Relaxed structures from a DFT study of Ga on Ge's site at the perfect screw dislocation in Ge (Fd-3m)

They can include metastable forms and reference structures, such as a clean host or a free molecule. Learned potentials proposed many of the starting structures, and made any amorphous part.

The defect in the dipole's cell (GaGe575, charge +1), relaxed in r2SCAN:
576
Lattice="21.2816 -19.7002 2.0054 20.7081 19.7002 -2.014 0 0 16.0607" pbc="T T T"
Ge 30.174 10.248 -1.002
Ge 27.838 9.477 -0.777
Ge 13.864 6.902 -0.662
Ge 13.87 9.361 -0.728
Ge 25.526 6.192 -0.566
Ge 16.186 10.205 -0.588
Ge 23.175 10.284 -0.574
Ge 16.185 12.668 -0.554
Ge 25.486 13.591 -0.612
Ge 18.552 6.139 -0.494
Ge 20.867 6.981 -0.484
Ge 20.856 9.444 -0.53
Ge 23.166 12.749 -0.521
Ge 18.499 13.508 -0.478
Ge 18.585 3.678 -0.344
Ge 18.476 15.969 -0.337
Ge 20.781 16.823 -0.317
Ge 20.718 19.28 -0.054
Ge 14.186 -0.473 0.049
Ge 16.444 0.378 -0.032
Ge 40.81 0.403 0.001
Ge 5.836 0.473 0.084
Ge 30.083 0.523 0.304
Ge 25.764 -3.658 0.413
Ge 14.113 -2.939 0.378
Ge 5.713 2.922 0.375
Ge 36.074 3.632 0.407
Ge 33.777 2.748 0.536
Ge 28.08 -2.807 0.55
Ge 8.044 3.674 0.63
Ge 11.833 -3.876 0.67
Ge 8.044 6.153 0.734
Ge 11.825 -6.297 0.751
Ge 30.466 -6.967 0.87
Ge 31.354 6.966 0.881
Ge 10.36 9.421 1.009
Ge 31.359 9.428 0.955
Ge 9.471 -6.989 1.084
Ge 10.358 6.953 1.091
Ge 32.784 -6.172 1.232
Ge 28.998 6.28 1.219
Ge 12.698 10.188 1.237
Ge 32.774 -3.698 1.306
Ge 28.994 3.861 1.296
Ge 26.678 10.289 1.282
Ge 26.673 12.758 1.343
Ge 7.063 -2.774 1.437
Ge 12.749 2.799 1.403
Ge 15.048 6.105 1.394
Ge 17.36 9.402 1.436
Ge 24.35 9.472 1.416
Ge 15.012 13.483 1.443
Ge 15.068 3.642 1.549
Ge 22.042 6.169 1.531
Ge 17.368 6.94 1.488
Ge 24.359 7.009 1.452
Ge 19.677 10.242 1.477
Ge 19.667 12.703 1.524
Ge 21.98 13.546 1.511
Ge 4.749 -3.639 1.559
Ge 35.102 -2.933 1.584
Ge 26.715 2.92 1.589
Ge 10.751 -0.567 1.677
Ge 19.761 2.858 1.699
Ge 22.068 3.705 1.675
Ge 21.95 16.005 1.661
Ge 35.003 -0.476 1.872
Ge 26.624 0.454 1.922
Ge 17.539 -0.452 2.036
Ge 24.37 -0.396 2.001
Ge 2.29 0.441 1.985
Ge 12.967 0.371 1.965
Ge 19.841 0.401 1.984
Ge 37.314 0.372 1.994
Ge 6.972 -0.339 2.114
Ge 20.039 -16.84 2.28
Ge 22.343 -15.983 2.298
Ge 22.242 -3.695 2.307
Ge 17.595 -2.912 2.283
Ge 22.322 -13.523 2.44
Ge 19.959 -6.996 2.447
Ge 15.287 -3.754 2.387
Ge 24.548 -2.843 2.351
Ge 37.26 2.823 2.362
Ge 4.542 3.743 2.388
Ge 17.66 -12.76 2.484
Ge 24.636 -12.682 2.515
Ge 17.653 -10.298 2.538
Ge 19.969 -9.458 2.493
Ge 15.301 -6.214 2.531
Ge 22.273 -6.154 2.456
Ge 15.344 -13.602 2.579
Ge 24.637 -10.22 2.55
Ge 26.961 -6.916 2.622
Ge 10.623 -2.893 2.616
Ge 12.986 -9.5 2.742
Ge 26.953 -9.375 2.689
Ge 12.988 -7.048 2.746
Ge 29.316 -3.644 2.686
Ge 32.557 3.639 2.66
Ge 29.298 -6.119 2.814
Ge 9.198 3.01 2.764
Ge 32.547 6.107 2.81
Ge 30.089 0.602 2.919
Ge 9.101 0.6 3.048
Ge 30.176 10.264 3.019
Ge 33.983 -7.06 3.233
Ge 8.298 -6.131 3.162
Ge 30.201 3.008 3.219
Ge 11.547 6.115 3.169
Ge 8.312 -3.656 3.283
Ge 31.632 -2.891 3.342
Ge 11.549 3.643 3.315
Ge 27.845 7.024 3.287
Ge 13.864 9.394 3.296
Ge 27.843 9.483 3.271
Ge 13.871 6.928 3.362
Ge 16.188 10.213 3.428
Ge 23.171 10.276 3.439
Ge 25.482 13.578 3.39
Ge 18.545 6.131 3.519
Ge 25.524 6.202 3.459
Ge 20.861 6.973 3.527
Ge 20.853 9.436 3.482
Ge 16.18 12.674 3.462
Ge 23.164 12.739 3.491
Ge 18.494 13.515 3.539
Ge 36.278 -3.756 3.586
Ge 3.544 -2.836 3.626
Ge 16.261 2.817 3.615
Ge 25.544 3.741 3.59
Ge 38.586 -2.913 3.692
Ge 23.238 2.895 3.706
Ge 18.573 3.668 3.667
Ge 18.47 15.977 3.682
Ge 20.775 16.826 3.703
Ge 38.544 -0.453 3.944
Ge 27.971 -0.336 3.869
Ge 3.379 -0.391 3.984
Ge 21.001 -0.419 4.025
Ge 16.306 0.369 3.991
Ge 23.281 0.439 3.996
Ge 33.974 0.369 4.009
Ge 40.841 0.402 3.993
Ge 20.699 19.282 3.992
Ge 13.986 -0.488 4.1
Ge 5.636 0.461 4.064
Ge 23.521 -16.805 4.28
Ge 18.862 -16.028 4.323
Ge 18.767 -3.728 4.308
Ge 21.073 -2.877 4.284
Ge 31.752 -0.563 4.286
Ge 18.791 -6.189 4.448
Ge 25.751 -3.635 4.424
Ge 14.11 -2.938 4.392
Ge 5.71 2.925 4.392
Ge 36.068 3.641 4.433
Ge 18.836 -13.565 4.471
Ge 25.808 -13.499 4.525
Ge 21.151 -12.719 4.458
Ge 21.145 -10.256 4.502
Ge 23.463 -9.413 4.543
Ge 16.477 -7.027 4.526
Ge 23.459 -6.949 4.489
Ge 28.068 -2.774 4.54
Ge 14.167 -12.788 4.633
Ge 16.481 -9.489 4.561
Ge 25.778 -6.105 4.585
Ge 11.777 -3.688 4.646
Ge 33.75 2.796 4.578
Ge 28.128 -12.682 4.698
Ge 14.166 -10.332 4.701
Ge 28.131 -10.224 4.712
Ge 7.989 3.862 4.685
Ge 11.781 -6.169 4.753
Ge 8 6.282 4.765
Ge 30.469 -6.981 4.889
Ge 31.359 6.949 4.886
Ge 30.459 -9.443 4.965
Ge 10.364 9.431 5.025
Ge 31.356 9.416 4.964
Ge 9.465 -6.969 5.111
Ge 10.354 6.97 5.1
Ge 32.824 -6.295 5.224
Ge 29.04 6.155 5.244
Ge 32.83 -3.873 5.297
Ge 29.049 3.678 5.345
Ge 12.693 10.21 5.278
Ge 26.658 10.316 5.298
Ge 7.073 -2.816 5.418
Ge 15.048 6.088 5.407
Ge 17.361 9.399 5.45
Ge 24.343 9.473 5.434
Ge 26.656 12.773 5.364
Ge 12.76 2.76 5.45
Ge 22.033 6.173 5.546
Ge 17.367 6.934 5.504
Ge 24.348 7.011 5.47
Ge 19.68 10.24 5.491
Ge 19.672 12.704 5.535
Ge 15.013 13.484 5.466
Ge 21.988 13.549 5.523
Ge 4.755 -3.66 5.56
Ge 35.111 -2.941 5.598
Ge 26.716 2.921 5.602
Ge 15.076 3.619 5.569
Ge 9.067 0.552 5.69
Ge 19.752 2.86 5.71
Ge 22.058 3.711 5.688
Ge 21.961 16.012 5.671
Ge 35.181 -0.476 5.931
Ge 26.832 0.47 5.897
Ge 17.533 -0.456 6.004
Ge 6.853 -0.387 5.978
Ge 24.513 -0.385 6.004
Ge 19.814 0.402 5.974
Ge 37.441 0.372 6.009
Ge 12.848 0.324 6.13
Ge 2.289 0.438 6.055
Ge 20.048 -16.843 6.291
Ge 22.352 -15.992 6.311
Ge 22.253 -3.684 6.327
Ge 17.587 -2.912 6.29
Ge 15.281 -3.759 6.406
Ge 24.565 -2.834 6.378
Ge 37.277 2.817 6.369
Ge 4.54 3.743 6.402
Ge 22.329 -13.531 6.454
Ge 17.659 -12.757 6.502
Ge 24.643 -12.688 6.53
Ge 19.971 -9.453 6.511
Ge 19.964 -6.99 6.466
Ge 15.3 -6.219 6.538
Ge 22.28 -6.147 6.474
Ge 15.341 -13.597 6.605
Ge 17.654 -10.294 6.555
Ge 24.636 -10.228 6.565
Ge 26.955 -6.945 6.631
Ge 9.197 2.877 6.631
Ge 12.979 -9.498 6.726
Ge 26.961 -9.412 6.698
Ge 12.978 -7.036 6.711
Ge 29.275 -3.657 6.675
Ge 32.512 3.633 6.713
Ge 29.278 -6.129 6.823
Ge 10.624 -3.021 6.779
Ge 32.525 6.109 6.834
Ge 31.72 -0.614 6.93
Ge 30.174 10.25 7.029
Ge 10.719 -0.611 7.064
Ge 8.277 -6.127 7.188
Ge 31.627 -3.024 7.223
Ge 11.526 6.109 7.175
Ge 33.974 -7.032 7.298
Ge 8.273 -3.657 7.331
Ge 11.508 3.636 7.298
Ge 27.837 7.03 7.252
Ge 13.871 9.359 7.3
Ge 27.837 9.482 7.255
Ge 30.198 2.876 7.372
Ge 13.865 6.9 7.368
Ge 16.186 10.205 7.442
Ge 25.486 13.591 7.419
Ge 18.552 6.139 7.537
Ge 25.524 6.195 7.465
Ge 20.866 6.981 7.547
Ge 20.856 9.444 7.501
Ge 23.174 10.285 7.457
Ge 16.185 12.668 7.478
Ge 23.166 12.749 7.511
Ge 36.277 -3.757 7.606
Ge 3.565 -2.839 7.632
Ge 16.279 2.825 7.642
Ge 25.541 3.735 7.608
Ge 18.499 13.507 7.552
Ge 38.581 -2.912 7.717
Ge 23.231 2.894 7.711
Ge 18.584 3.678 7.687
Ge 18.476 15.968 7.694
Ge 20.781 16.822 7.713
Ge 33.848 0.313 7.887
Ge 38.531 -0.456 8.009
Ge 3.521 -0.39 8.007
Ge 20.982 -0.418 8.011
Ge 27.855 -0.386 8.026
Ge 16.443 0.378 8.001
Ge 23.284 0.434 7.96
Ge 40.811 0.403 8.032
Ge 20.72 19.279 7.976
Ge 14.186 -0.473 8.081
Ge 5.838 0.473 8.114
Ge 23.516 -16.803 8.307
Ge 18.871 -16.023 8.333
Ge 18.759 -3.723 8.319
Ge 21.066 -2.875 8.296
Ge 30.071 0.552 8.306
Ge 25.759 -3.658 8.444
Ge 14.113 -2.938 8.409
Ge 5.713 2.922 8.406
Ge 36.07 3.617 8.437
Ge 18.842 -13.563 8.483
Ge 25.81 -13.498 8.55
Ge 21.154 -12.719 8.469
Ge 21.147 -10.258 8.516
Ge 16.467 -7.028 8.542
Ge 23.458 -6.956 8.505
Ge 18.783 -6.187 8.463
Ge 16.474 -9.491 8.578
Ge 23.463 -9.417 8.557
Ge 25.777 -6.121 8.599
Ge 28.078 -2.816 8.591
Ge 33.756 2.75 8.563
Ge 14.15 -12.779 8.652
Ge 14.147 -10.309 8.714
Ge 11.833 -3.875 8.701
Ge 8.045 3.674 8.661
Ge 28.123 -12.661 8.764
Ge 28.128 -10.208 8.758
Ge 11.825 -6.296 8.782
Ge 8.044 6.154 8.764
Ge 30.465 -6.967 8.902
Ge 31.355 6.965 8.914
Ge 30.464 -9.435 8.983
Ge 10.359 9.422 9.04
Ge 31.359 9.428 8.985
Ge 9.471 -6.988 9.115
Ge 10.358 6.954 9.121
Ge 28.999 6.274 9.245
Ge 32.78 -6.167 9.256
Ge 28.995 3.854 9.325
Ge 12.697 10.189 9.262
Ge 26.677 10.29 9.314
Ge 32.772 -3.688 9.361
Ge 12.748 2.8 9.433
Ge 15.048 6.106 9.424
Ge 24.35 9.473 9.448
Ge 26.673 12.759 9.375
Ge 7.063 -2.774 9.467
Ge 17.367 6.94 9.518
Ge 24.359 7.01 9.484
Ge 17.36 9.402 9.466
Ge 19.676 10.242 9.508
Ge 15.011 13.485 9.473
Ge 21.98 13.546 9.542
Ge 4.748 -3.639 9.59
Ge 35.106 -2.938 9.617
Ge 26.714 2.918 9.616
Ge 15.067 3.642 9.58
Ge 22.042 6.169 9.562
Ge 19.667 12.704 9.555
Ge 10.751 -0.567 9.708
Ge 19.761 2.859 9.73
Ge 22.068 3.706 9.706
Ge 21.95 16.006 9.691
Ge 34.983 -0.489 9.925
Ge 26.644 0.453 9.949
Ge 24.384 -0.395 10.026
Ge 2.291 0.44 10.015
Ge 12.967 0.371 9.996
Ge 19.841 0.402 10.016
Ge 37.301 0.368 10.018
Ge 17.539 -0.452 10.068
Ge 6.973 -0.339 10.144
Ge 20.039 -16.84 10.312
Ge 22.343 -15.984 10.33
Ge 22.243 -3.695 10.338
Ge 17.595 -2.912 10.315
Ge 15.287 -3.754 10.418
Ge 24.549 -2.843 10.384
Ge 37.253 2.817 10.396
Ge 4.542 3.743 10.419
Ge 22.322 -13.524 10.471
Ge 17.655 -12.768 10.514
Ge 24.635 -12.682 10.545
Ge 19.967 -9.461 10.523
Ge 19.959 -6.998 10.477
Ge 22.273 -6.155 10.487
Ge 15.335 -13.612 10.608
Ge 17.649 -10.303 10.568
Ge 24.637 -10.22 10.581
Ge 15.301 -6.214 10.562
Ge 10.622 -2.893 10.647
Ge 26.953 -9.376 10.72
Ge 26.961 -6.918 10.654
Ge 29.324 -3.647 10.724
Ge 32.551 3.631 10.702
Ge 12.986 -9.5 10.773
Ge 12.987 -7.048 10.776
Ge 29.297 -6.12 10.847
Ge 9.198 3.01 10.794
Ge 32.547 6.101 10.841
Ge 30.133 0.577 10.936
Ge 9.1 0.6 11.079
Ge 30.177 10.262 11.051
Ge 8.298 -6.131 11.194
Ge 30.199 2.987 11.244
Ge 11.546 6.116 11.199
Ge 33.982 -7.059 11.26
Ge 8.312 -3.655 11.314
Ge 11.549 3.645 11.345
Ge 27.85 7.016 11.318
Ge 13.863 9.397 11.324
Ge 27.845 9.477 11.301
Ge 31.631 -2.872 11.383
Ge 13.87 6.931 11.391
Ge 25.482 13.579 11.421
Ge 18.544 6.131 11.549
Ge 25.526 6.199 11.488
Ge 20.852 9.437 11.513
Ge 16.187 10.214 11.458
Ge 23.171 10.276 11.47
Ge 16.178 12.675 11.493
Ge 23.163 12.739 11.522
Ge 36.276 -3.754 11.627
Ge 16.261 2.818 11.646
Ge 25.547 3.739 11.621
Ge 20.861 6.974 11.558
Ge 18.493 13.516 11.569
Ge 38.585 -2.913 11.722
Ge 3.544 -2.835 11.657
Ge 23.241 2.894 11.735
Ge 18.573 3.668 11.698
Ge 18.469 15.978 11.713
Ge 20.774 16.826 11.733
Ge 27.995 -0.339 11.893
Ge 38.537 -0.454 11.972
Ge 3.379 -0.391 12.015
Ge 16.306 0.369 12.022
Ge 23.293 0.437 12.024
Ge 40.835 0.4 12.019
Ge 20.695 19.282 12.019
Ge 13.985 -0.488 12.13
Ge 21.009 -0.419 12.053
Ge 33.937 0.34 12.054
Ge 5.636 0.461 12.095
Ge 23.521 -16.806 12.311
Ge 18.768 -3.729 12.338
Ge 21.074 -2.877 12.315
Ge 18.857 -16.031 12.353
Ge 14.11 -2.939 12.423
Ge 31.714 -0.574 12.383
Ge 5.71 2.925 12.423
Ge 18.833 -13.568 12.501
Ge 21.149 -12.721 12.488
Ge 21.144 -10.257 12.533
Ge 23.459 -6.95 12.519
Ge 18.792 -6.19 12.479
Ge 25.758 -3.636 12.455
Ge 36.056 3.632 12.467
Ge 25.808 -13.5 12.555
Ge 16.48 -9.491 12.592
Ge 23.462 -9.415 12.573
Ge 16.477 -7.028 12.556
Ge 25.778 -6.106 12.617
Ge 28.076 -2.778 12.579
Ge 33.74 2.775 12.617
Ge 14.166 -12.793 12.665
Ge 28.128 -12.683 12.728
Ge 14.165 -10.335 12.731
Ge 28.13 -10.226 12.743
Ge 11.777 -3.689 12.677
Ge 7.988 3.862 12.716
Ge 11.781 -6.169 12.783
Ge 8 6.282 12.795
Ge 30.47 -6.982 12.923
Ge 31.362 6.943 12.92
Ge 30.458 -9.443 12.996
Ge 31.357 9.411 12.995
Ge 9.465 -6.97 13.141
Ge 10.354 6.97 13.13
Ge 10.364 9.432 13.056
Ge 32.827 -6.298 13.25
Ge 32.827 -3.883 13.331
Ge 29.045 6.141 13.273
Ge 12.693 10.211 13.309
Ge 26.66 10.313 13.327
Ge 7.073 -2.816 13.449
Ge 29.056 3.661 13.384
Ge 15.047 6.09 13.437
Ge 26.656 12.77 13.393
Ge 12.76 2.76 13.48
Ge 17.366 6.934 13.534
Ge 24.35 7.009 13.5
Ge 17.36 9.4 13.48
Ge 24.344 9.471 13.464
Ge 19.679 10.241 13.521
Ge 15.012 13.486 13.497
Ge 4.754 -3.66 13.591
Ge 35.102 -2.932 13.634
Ge 26.719 2.917 13.632
Ge 15.076 3.621 13.599
Ge 22.034 6.172 13.576
Ge 19.671 12.705 13.565
Ge 21.987 13.549 13.554
Ge 9.067 0.553 13.721
Ge 19.754 2.859 13.74
Ge 22.061 3.71 13.717
Ge 21.96 16.012 13.701
Ge 26.85 0.467 13.928
Ge 17.535 -0.456 14.032
Ge 35.168 -0.465 13.987
Ge 6.853 -0.387 14.009
Ge 24.527 -0.387 14.033
Ge 19.819 0.401 14.002
Ge 37.432 0.368 14.035
Ge 2.286 0.437 14.084
Ge 12.848 0.325 14.16
Ge 20.045 -16.845 14.322
Ge 22.349 -15.994 14.34
Ge 17.587 -2.913 14.32
Ge 15.281 -3.759 14.436
Ge 22.256 -3.684 14.357
Ge 24.569 -2.836 14.408
Ge 37.275 2.815 14.402
Ge 4.539 3.743 14.432
Ge 22.327 -13.533 14.484
Ge 17.656 -12.76 14.533
Ge 19.97 -9.454 14.541
Ge 19.965 -6.991 14.496
Ge 22.281 -6.147 14.505
Ge 15.338 -13.604 14.637
Ge 24.64 -12.691 14.56
Ge 17.652 -10.296 14.586
Ge 24.634 -10.232 14.595
Ge 15.3 -6.22 14.568
Ge 26.957 -9.418 14.728
Ge 12.978 -7.038 14.741
Ge 26.952 -6.954 14.661
Ge 29.291 -3.668 14.709
Ge 9.197 2.877 14.662
Ge 12.98 -9.5 14.757
Ge 10.624 -3.021 14.809
Ge 32.505 3.619 14.757
Ge 29.27 -6.133 14.855
Ge 32.526 6.096 14.867
Ga 31.716 -0.622 14.997
Ge 10.719 -0.611 15.094
Ge 8.278 -6.128 15.218
Ge 31.633 -3.012 15.242
Ge 11.526 6.11 15.206
Ge 33.974 -7.032 15.327
Ge 11.508 3.636 15.328
Ge 27.84 7.025 15.28
Ge 8.273 -3.657 15.361
Ge 30.188 2.851 15.422
Ge 36.275 -3.755 15.634
Ge 25.543 3.732 15.638
Ge 38.579 -2.91 15.747
Ge 3.565 -2.839 15.663
Ge 16.279 2.826 15.672
Ge 23.233 2.892 15.741
Ge 33.816 0.315 15.945
Ge 38.529 -0.455 16.035
Ge 3.519 -0.39 16.037
Ge 20.985 -0.419 16.04
Ge 23.288 0.432 15.987
Ge 27.857 -0.37 16.075
Ge 23.514 -16.804 16.336
Ge 18.759 -3.723 16.349
Ge 21.066 -2.876 16.325
Ge 18.867 -16.024 16.363
Ge 18.842 -13.564 16.513
Ge 21.154 -12.72 16.498
Ge 21.147 -10.259 16.546
Ge 23.458 -6.956 16.536
Ge 18.783 -6.187 16.493
Ge 25.81 -13.498 16.58
Ge 16.474 -9.491 16.608
Ge 23.463 -9.418 16.586
Ge 16.467 -7.028 16.572
Ge 25.776 -6.122 16.627
Ge 14.148 -12.782 16.684
Ge 14.147 -10.311 16.744
Ge 28.122 -12.662 16.795
Ge 28.127 -10.209 16.788
Ge 30.463 -9.434 17.014
